Relaxed crystal structures

Zr5CSb3 (P63/mcm), relaxed in PBEsol:
{"group": "P6_3/mcm", "cell": {"a": 8.326, "c": 5.801}, "sites": [["Zr", "4d", "1/3", "2/3", 0], ["Zr", "6g", 0.2208, 0, 0.25], ["Sb", "6g", 0.5958, 0, 0.25], ["C", "2b", 0, 0, 0]]}

Nb4CN2 (I4/mmm), relaxed in PBEsol:
{"group": "I4/mmm", "cell": {"a": 4.386, "c": 8.671}, "sites": [["Nb", "4c", 0, 0.5, 0], ["Nb", "4e", 0, 0, 0.242], ["C", "2a", 0, 0, 0], ["N", "4d", 0, 0.5, 0.25]]}

ScZr7C8 (Fm-3m), relaxed in r2SCAN:
{"group": "Fm-3m", "cell": {"a": 9.412}, "sites": [["Sc", "4a", 0, 0, 0], ["Zr", "4b", 0.5, 0.5, 0.5], ["Zr", "24d", 0, 0.25, 0.25], ["C", "8c", 0.25, 0.25, 0.25], ["C", "24e", 0.2511, 0, 0]]}

Re4CN (P-6m2), relaxed in PBEsol:
{"group": "P-6m2", "cell": {"a": 2.836, "c": 9.769}, "sites": [["Re", "2h", "1/3", "2/3", 0.1416], ["Re", "2i", "2/3", "1/3", 0.3565], ["C", "1e", "2/3", "1/3", 0], ["N", "1d", "1/3", "2/3", 0.5]]}

Zr3TaN4 (Pm-3m), relaxed in PBEsol:
{"group": "Pm-3m", "cell": {"a": 4.503}, "sites": [["Ta", "1a", 0, 0, 0], ["Zr", "3c", 0, 0.5, 0.5], ["N", "1b", 0.5, 0.5, 0.5], ["N", "3d", 0.5, 0, 0]]}

Zr7WN8 (Fm-3m), relaxed in r2SCAN:
{"group": "Fm-3m", "cell": {"a": 9.098}, "sites": [["W", "4a", 0, 0, 0], ["Zr", "4b", 0.5, 0.5, 0.5], ["Zr", "24d", 0, 0.25, 0.25], ["N", "8c", 0.25, 0.25, 0.25], ["N", "24e", 0.2504, 0, 0]]}

Zr7ReN8 (Fm-3m), relaxed in PBEsol:
{"group": "Fm-3m", "cell": {"a": 9.024}, "sites": [["Re", "4a", 0, 0, 0], ["Zr", "4b", 0.5, 0.5, 0.5], ["Zr", "24d", 0, 0.25, 0.25], ["N", "8c", 0.25, 0.25, 0.25], ["N", "24e", 0.2503, 0, 0]]}

Zr15WN16 (Im-3m), relaxed in r2SCAN:
{"group": "Im-3m", "cell": {"a": 9.135}, "sites": [["W", "2a", 0, 0, 0], ["Zr", "6b", 0, 0.5, 0.5], ["Zr", "24h", 0, 0.2488, 0.2488], ["N", "8c", 0.25, 0.25, 0.25], ["N", "12e", 0.2494, 0, 0], ["N", "12d", 0.25, 0, 0.5]]}

Zr15WN16 (P-6m2), relaxed in r2SCAN:
{"group": "P-6m2", "cell": {"a": 6.382, "c": 10.817}, "sites": [["W", "1e", "2/3", "1/3", 0], ["Zr", "3j", 0.1666, 0.8334, 0], ["Zr", "2g", 0, 0, 0.2513], ["Zr", "6n", 0.5002, 0.4998, 0.2504], ["Zr", "1d", "1/3", "2/3", 0.5], ["Zr", "3k", 0.8329, 0.1671, 0.5], ["N", "2h", "1/3", "2/3", 0.1294], ["N", "6n", 0.83, 0.17, 0.1269], ["N", "2i", "2/3", "1/3", 0.3687], ["N", "6n", 0.1659, 0.8341, 0.3683]]}

Zr15WN16 (Cmmm), relaxed in r2SCAN:
{"group": "Cmmm", "cell": {"a": 12.899, "b": 12.956, "c": 9.134}, "sites": [["W", "4g", 0.1101, 0, 0], ["Zr", "4g", 0.3754, 0, 0], ["Zr", "8p", 0.1258, 0.2522, 0], ["Zr", "4h", 0.1254, 0, 0.5], ["Zr", "4h", 0.3749, 0, 0.5], ["Zr", "8q", 0.1258, 0.2507, 0.5], ["Zr", "8n", 0, 0.1223, 0.2435], ["Zr", "8n", 0, 0.3745, 0.2493], ["Zr", "16r", 0.2486, 0.1247, 0.2484], ["N", "4i", 0, 0.1302, 0], ["N", "4i", 0, 0.3746, 0], ["N", "8p", 0.2437, 0.1209, 0], ["N", "4j", 0, 0.1242, 0.5], ["N", "4j", 0, 0.3742, 0.5], ["N", "8q", 0.2489, 0.1248, 0.5], ["N", "8o", 0.1247, 0, 0.2477], ["N", "8o", 0.3746, 0, 0.2496], ["N", "16r", 0.1245, 0.2498, 0.2493]]}

Zr15WN16 (P-3m1), relaxed in r2SCAN:
{"group": "P-3m1", "cell": {"a": 6.4, "c": 10.777}, "sites": [["W", "1a", 0, 0, 0], ["Zr", "3e", 0.5, 0, 0], ["Zr", "1b", 0, 0, 0.5], ["Zr", "3f", 0.5, 0, 0.5], ["Zr", "2d", "1/3", "2/3", 0.7502], ["Zr", "6i", 0.1658, 0.8342, 0.2486], ["N", "2d", "1/3", "2/3", 0.1177], ["N", "6i", 0.8358, 0.1642, 0.1173], ["N", "2d", "1/3", "2/3", 0.3807], ["N", "6i", 0.8328, 0.1672, 0.3805]]}
